Relaxed structures from a DFT study of BN (F-43m); in tension along [100]

They can include metastable forms, forms that only their symmetry keeps from distorting, and reference structures, such as a clean host or a free molecule. Many lattices were held, and may come from another functional.

The crystal (BN), relaxed in r2SCAN with its tensile strain held at 1% and its other strains free:
{"group": "I-4m2", "cell": {"a": 2.548, "c": 3.646}, "sites": [["B", "2a", 0, 0, 0], ["N", "2d", 0, 0.5, 0.75]]}

The crystal (BN), relaxed in r2SCAN with its tensile strain held at 2.5% and its other strains free:
{"group": "I-4m2", "cell": {"a": 2.543, "c": 3.7}, "sites": [["B", "2a", 0, 0, 0], ["N", "2d", 0, 0.5, 0.75]]}

The crystal (BN), relaxed in r2SCAN with its tensile strain held at 5% and its other strains free:
{"group": "I-4m2", "cell": {"a": 2.535, "c": 3.791}, "sites": [["B", "2a", 0, 0, 0], ["N", "2d", 0, 0.5, 0.75]]}

The crystal (BN), relaxed in r2SCAN with its tensile strain held at 7.5% and its other strains free:
{"group": "I-4m2", "cell": {"a": 2.529, "c": 3.881}, "sites": [["B", "2a", 0, 0, 0], ["N", "2d", 0, 0.5, 0.75]]}

The crystal (BN), relaxed in r2SCAN with its tensile strain held at 10% and its other strains free:
{"group": "I-4m2", "cell": {"a": 2.524, "c": 3.971}, "sites": [["B", "2a", 0, 0, 0], ["N", "2d", 0, 0.5, 0.75]]}

The crystal (BN), relaxed in r2SCAN with its tensile strain held at 12.5% and its other strains free:
{"group": "I-4m2", "cell": {"a": 2.522, "c": 4.061}, "sites": [["B", "2a", 0, 0, 0], ["N", "2d", 0, 0.5, 0.75]]}

The crystal (BN), relaxed in r2SCAN with its tensile strain held at 15% and its other strains free:
{"group": "I-4m2", "cell": {"a": 2.519, "c": 4.152}, "sites": [["B", "2a", 0, 0, 0], ["N", "2d", 0, 0.5, 0.75]]}

The crystal (BN), relaxed in r2SCAN with its tensile strain held at 17.5% and its other strains free:
{"group": "I-4m2", "cell": {"a": 2.519, "c": 4.242}, "sites": [["B", "2a", 0, 0, 0], ["N", "2d", 0, 0.5, 0.75]]}

The crystal (BN), relaxed in r2SCAN with its tensile strain held at 20% and its other strains free:
{"group": "I-4m2", "cell": {"a": 2.521, "c": 4.332}, "sites": [["B", "2a", 0, 0, 0], ["N", "2d", 0, 0.5, 0.75]]}

The crystal (BN), relaxed in r2SCAN with its tensile strain held at 22.5% and its other strains free:
{"group": "I-4m2", "cell": {"a": 2.524, "c": 4.422}, "sites": [["B", "2a", 0, 0, 0], ["N", "2d", 0, 0.5, 0.75]]}

The crystal (BN), relaxed in r2SCAN with its tensile strain held at 25% and its other strains free:
{"group": "I-4m2", "cell": {"a": 2.529, "c": 4.513}, "sites": [["B", "2a", 0, 0, 0], ["N", "2d", 0, 0.5, 0.75]]}

The crystal (BN), relaxed in r2SCAN with its tensile strain held at 27.5% and its other strains free:
{"group": "I-4m2", "cell": {"a": 2.534, "c": 4.603}, "sites": [["B", "2a", 0, 0, 0], ["N", "2d", 0, 0.5, 0.75]]}

The crystal (BN), relaxed in r2SCAN with its tensile strain held at 30% and its other strains free:
{"group": "I-4m2", "cell": {"a": 2.54, "c": 4.693}, "sites": [["B", "2a", 0, 0, 0], ["N", "2d", 0, 0.5, 0.75]]}

The crystal (BN), relaxed in r2SCAN with its tensile strain held at 32.5% and its other strains free:
{"group": "I-4m2", "cell": {"a": 2.548, "c": 4.783}, "sites": [["B", "2a", 0, 0, 0], ["N", "2d", 0, 0.5, 0.75]]}

The crystal (BN), relaxed in r2SCAN with its tensile strain held at 35% and its other strains free:
{"group": "I-4m2", "cell": {"a": 2.556, "c": 4.873}, "sites": [["B", "2a", 0, 0, 0], ["N", "2d", 0, 0.5, 0.75]]}

The crystal (BN), relaxed in r2SCAN with its tensile strain held at 37.5% and its other strains free:
{"group": "I-4m2", "cell": {"a": 2.565, "c": 4.964}, "sites": [["B", "2a", 0, 0, 0], ["N", "2d", 0, 0.5, 0.75]]}

The crystal (BN), relaxed in r2SCAN with its tensile strain held at 40% and its other strains free:
{"group": "I-4m2", "cell": {"a": 2.575, "c": 5.054}, "sites": [["B", "2a", 0, 0, 0], ["N", "2d", 0, 0.5, 0.75]]}

The crystal (BN), relaxed in r2SCAN with its tensile strain held at 42.5% and its other strains free:
{"group": "I-4m2", "cell": {"a": 2.585, "c": 5.144}, "sites": [["B", "2a", 0, 0, 0], ["N", "2d", 0, 0.5, 0.75]]}

The crystal (BN), relaxed in r2SCAN with its tensile strain held at 47.5% and its other strains free:
{"group": "I-4m2", "cell": {"a": 2.608, "c": 5.325}, "sites": [["B", "2a", 0, 0, 0], ["N", "2d", 0, 0.5, 0.75]]}

The crystal (BN), relaxed in r2SCAN with its tensile strain held at 50% and its other strains free:
{"group": "I-4m2", "cell": {"a": 2.619, "c": 5.415}, "sites": [["B", "2a", 0, 0, 0], ["N", "2d", 0, 0.5, 0.75]]}

The crystal (BN), relaxed in r2SCAN with its tensile strain held at 52.5% and its other strains free:
{"group": "I-4m2", "cell": {"a": 2.631, "c": 5.505}, "sites": [["B", "2a", 0, 0, 0], ["N", "2d", 0, 0.5, 0.75]]}

The crystal (BN), relaxed in r2SCAN with its tensile strain held at 45% and its other strains free:
{"group": "I-4m2", "cell": {"a": 2.596, "c": 5.234}, "sites": [["B", "2a", 0, 0, 0], ["N", "2d", 0, 0.5, 0.75]]}

The crystal (BN), relaxed in PBEsol with its tensile strain held at 1% and its other strains free:
{"group": "I-4m2", "cell": {"a": 2.546, "c": 3.642}, "sites": [["B", "2a", 0, 0, 0], ["N", "2d", 0, 0.5, 0.75]]}

The crystal (BN), relaxed in PBEsol with its tensile strain held at 2.5% and its other strains free:
{"group": "I-4m2", "cell": {"a": 2.539, "c": 3.696}, "sites": [["B", "2a", 0, 0, 0], ["N", "2d", 0, 0.5, 0.75]]}

The crystal (BN), relaxed in PBEsol with its tensile strain held at 5% and its other strains free:
{"group": "I-4m2", "cell": {"a": 2.531, "c": 3.787}, "sites": [["B", "2a", 0, 0, 0], ["N", "2d", 0, 0.5, 0.75]]}

The crystal (BN), relaxed in PBEsol with its tensile strain held at 7.5% and its other strains free:
{"group": "I-4m2", "cell": {"a": 2.523, "c": 3.877}, "sites": [["B", "2a", 0, 0, 0], ["N", "2d", 0, 0.5, 0.75]]}

The crystal (BN), relaxed in PBEsol with its tensile strain held at 10% and its other strains free:
{"group": "I-4m2", "cell": {"a": 2.518, "c": 3.967}, "sites": [["B", "2a", 0, 0, 0], ["N", "2d", 0, 0.5, 0.75]]}

The crystal (BN), relaxed in PBEsol with its tensile strain held at 12.5% and its other strains free:
{"group": "I-4m2", "cell": {"a": 2.514, "c": 4.057}, "sites": [["B", "2a", 0, 0, 0], ["N", "2d", 0, 0.5, 0.75]]}

The crystal (BN), relaxed in PBEsol with its tensile strain held at 15% and its other strains free:
{"group": "I-4m2", "cell": {"a": 2.512, "c": 4.147}, "sites": [["B", "2a", 0, 0, 0], ["N", "2d", 0, 0.5, 0.75]]}

The crystal (BN), relaxed in PBEsol with its tensile strain held at 17.5% and its other strains free:
{"group": "I-4m2", "cell": {"a": 2.51, "c": 4.237}, "sites": [["B", "2a", 0, 0, 0], ["N", "2d", 0, 0.5, 0.75]]}

The crystal (BN), relaxed in PBEsol with its tensile strain held at 20% and its other strains free:
{"group": "I-4m2", "cell": {"a": 2.51, "c": 4.328}, "sites": [["B", "2a", 0, 0, 0], ["N", "2d", 0, 0.5, 0.75]]}

The crystal (BN), relaxed in PBEsol with its tensile strain held at 22.5% and its other strains free:
{"group": "I-4m2", "cell": {"a": 2.512, "c": 4.418}, "sites": [["B", "2a", 0, 0, 0], ["N", "2d", 0, 0.5, 0.75]]}

The crystal (BN), relaxed in PBEsol with its tensile strain held at 25% and its other strains free:
{"group": "I-4m2", "cell": {"a": 2.515, "c": 4.508}, "sites": [["B", "2a", 0, 0, 0], ["N", "2d", 0, 0.5, 0.75]]}

The crystal (BN), relaxed in PBEsol with its tensile strain held at 27.5% and its other strains free:
{"group": "I-4m2", "cell": {"a": 2.521, "c": 4.598}, "sites": [["B", "2a", 0, 0, 0], ["N", "2d", 0, 0.5, 0.75]]}

The crystal (BN), relaxed in PBEsol with its tensile strain held at 30% and its other strains free:
{"group": "I-4m2", "cell": {"a": 2.526, "c": 4.688}, "sites": [["B", "2a", 0, 0, 0], ["N", "2d", 0, 0.5, 0.75]]}

The crystal (BN), relaxed in PBEsol with its tensile strain held at 32.5% and its other strains free:
{"group": "I-4m2", "cell": {"a": 2.532, "c": 4.778}, "sites": [["B", "2a", 0, 0, 0], ["N", "2d", 0, 0.5, 0.75]]}

The crystal (BN), relaxed in PBEsol with its tensile strain held at 35% and its other strains free:
{"group": "I-4m2", "cell": {"a": 2.539, "c": 4.868}, "sites": [["B", "2a", 0, 0, 0], ["N", "2d", 0, 0.5, 0.75]]}

The crystal (BN), relaxed in PBEsol with its tensile strain held at 37.5% and its other strains free:
{"group": "I-4m2", "cell": {"a": 2.548, "c": 4.959}, "sites": [["B", "2a", 0, 0, 0], ["N", "2d", 0, 0.5, 0.75]]}

The crystal (BN), relaxed in PBEsol with its tensile strain held at 40% and its other strains free:
{"group": "I-4m2", "cell": {"a": 2.556, "c": 5.049}, "sites": [["B", "2a", 0, 0, 0], ["N", "2d", 0, 0.5, 0.75]]}

The crystal (BN), relaxed in PBEsol with its tensile strain held at 42.5% and its other strains free:
{"group": "I-4m2", "cell": {"a": 2.566, "c": 5.139}, "sites": [["B", "2a", 0, 0, 0], ["N", "2d", 0, 0.5, 0.75]]}

The crystal (BN), relaxed in PBEsol with its tensile strain held at 47.5% and its other strains free:
{"group": "I-4m2", "cell": {"a": 2.586, "c": 5.319}, "sites": [["B", "2a", 0, 0, 0], ["N", "2d", 0, 0.5, 0.75]]}

The crystal (BN), relaxed in PBEsol with its tensile strain held at 50% and its other strains free:
{"group": "I-4m2", "cell": {"a": 2.596, "c": 5.409}, "sites": [["B", "2a", 0, 0, 0], ["N", "2d", 0, 0.5, 0.75]]}

The crystal (BN), relaxed in PBEsol with its tensile strain held at 45% and its other strains free:
{"group": "I-4m2", "cell": {"a": 2.576, "c": 5.229}, "sites": [["B", "2a", 0, 0, 0], ["N", "2d", 0, 0.5, 0.75]]}

The crystal (BN), relaxed in RPBE with its tensile strain held at 1% and its other strains free:
{"group": "I-4m2", "cell": {"a": 2.572, "c": 3.68}, "sites": [["B", "2a", 0, 0, 0], ["N", "2d", 0, 0.5, 0.75]]}

The crystal (BN), relaxed in RPBE with its tensile strain held at 2.5% and its other strains free:
{"group": "I-4m2", "cell": {"a": 2.566, "c": 3.734}, "sites": [["B", "2a", 0, 0, 0], ["N", "2d", 0, 0.5, 0.75]]}

The crystal (BN), relaxed in RPBE with its tensile strain held at 5% and its other strains free:
{"group": "I-4m2", "cell": {"a": 2.558, "c": 3.825}, "sites": [["B", "2a", 0, 0, 0], ["N", "2d", 0, 0.5, 0.75]]}

The crystal (BN), relaxed in RPBE with its tensile strain held at 7.5% and its other strains free:
{"group": "I-4m2", "cell": {"a": 2.552, "c": 3.916}, "sites": [["B", "2a", 0, 0, 0], ["N", "2d", 0, 0.5, 0.75]]}

The crystal (BN), relaxed in RPBE with its tensile strain held at 10% and its other strains free:
{"group": "I-4m2", "cell": {"a": 2.548, "c": 4.008}, "sites": [["B", "2a", 0, 0, 0], ["N", "2d", 0, 0.5, 0.75]]}

The crystal (BN), relaxed in RPBE with its tensile strain held at 12.5% and its other strains free:
{"group": "I-4m2", "cell": {"a": 2.545, "c": 4.099}, "sites": [["B", "2a", 0, 0, 0], ["N", "2d", 0, 0.5, 0.75]]}

The crystal (BN), relaxed in RPBE with its tensile strain held at 15% and its other strains free:
{"group": "I-4m2", "cell": {"a": 2.542, "c": 4.19}, "sites": [["B", "2a", 0, 0, 0], ["N", "2d", 0, 0.5, 0.75]]}

The crystal (BN), relaxed in RPBE with its tensile strain held at 17.5% and its other strains free:
{"group": "I-4m2", "cell": {"a": 2.542, "c": 4.281}, "sites": [["B", "2a", 0, 0, 0], ["N", "2d", 0, 0.5, 0.75]]}

The crystal (BN), relaxed in RPBE with its tensile strain held at 20% and its other strains free:
{"group": "I-4m2", "cell": {"a": 2.544, "c": 4.372}, "sites": [["B", "2a", 0, 0, 0], ["N", "2d", 0, 0.5, 0.75]]}

The crystal (BN), relaxed in RPBE with its tensile strain held at 22.5% and its other strains free:
{"group": "I-4m2", "cell": {"a": 2.547, "c": 4.463}, "sites": [["B", "2a", 0, 0, 0], ["N", "2d", 0, 0.5, 0.75]]}

The crystal (BN), relaxed in RPBE with its tensile strain held at 25% and its other strains free:
{"group": "I-4m2", "cell": {"a": 2.552, "c": 4.554}, "sites": [["B", "2a", 0, 0, 0], ["N", "2d", 0, 0.5, 0.75]]}

The crystal (BN), relaxed in RPBE with its tensile strain held at 27.5% and its other strains free:
{"group": "I-4m2", "cell": {"a": 2.558, "c": 4.645}, "sites": [["B", "2a", 0, 0, 0], ["N", "2d", 0, 0.5, 0.75]]}

The crystal (BN), relaxed in RPBE with its tensile strain held at 30% and its other strains free:
{"group": "I-4m2", "cell": {"a": 2.564, "c": 4.736}, "sites": [["B", "2a", 0, 0, 0], ["N", "2d", 0, 0.5, 0.75]]}

The crystal (BN), relaxed in RPBE with its tensile strain held at 32.5% and its other strains free:
{"group": "I-4m2", "cell": {"a": 2.572, "c": 4.827}, "sites": [["B", "2a", 0, 0, 0], ["N", "2d", 0, 0.5, 0.75]]}

The crystal (BN), relaxed in RPBE with its tensile strain held at 35% and its other strains free:
{"group": "I-4m2", "cell": {"a": 2.58, "c": 4.918}, "sites": [["B", "2a", 0, 0, 0], ["N", "2d", 0, 0.5, 0.75]]}

The crystal (BN), relaxed in RPBE with its tensile strain held at 37.5% and its other strains free:
{"group": "I-4m2", "cell": {"a": 2.59, "c": 5.009}, "sites": [["B", "2a", 0, 0, 0], ["N", "2d", 0, 0.5, 0.75]]}

The crystal (BN), relaxed in RPBE with its tensile strain held at 40% and its other strains free:
{"group": "I-4m2", "cell": {"a": 2.6, "c": 5.101}, "sites": [["B", "2a", 0, 0, 0], ["N", "2d", 0, 0.5, 0.75]]}

The crystal (BN), relaxed in RPBE with its tensile strain held at 45% and its other strains free:
{"group": "I-4m2", "cell": {"a": 2.622, "c": 5.283}, "sites": [["B", "2a", 0, 0, 0], ["N", "2d", 0, 0.5, 0.75]]}

The crystal (BN), relaxed in RPBE with its tensile strain held at 47.5% and its other strains free:
{"group": "I-4m2", "cell": {"a": 2.634, "c": 5.374}, "sites": [["B", "2a", 0, 0, 0], ["N", "2d", 0, 0.5, 0.75]]}

The crystal (BN), relaxed in RPBE with its tensile strain held at 50% and its other strains free:
{"group": "I-4m2", "cell": {"a": 2.646, "c": 5.465}, "sites": [["B", "2a", 0, 0, 0], ["N", "2d", 0, 0.5, 0.75]]}

The crystal (BN), relaxed in RPBE with its tensile strain held at 42.5% and its other strains free:
{"group": "I-4m2", "cell": {"a": 2.611, "c": 5.192}, "sites": [["B", "2a", 0, 0, 0], ["N", "2d", 0, 0.5, 0.75]]}
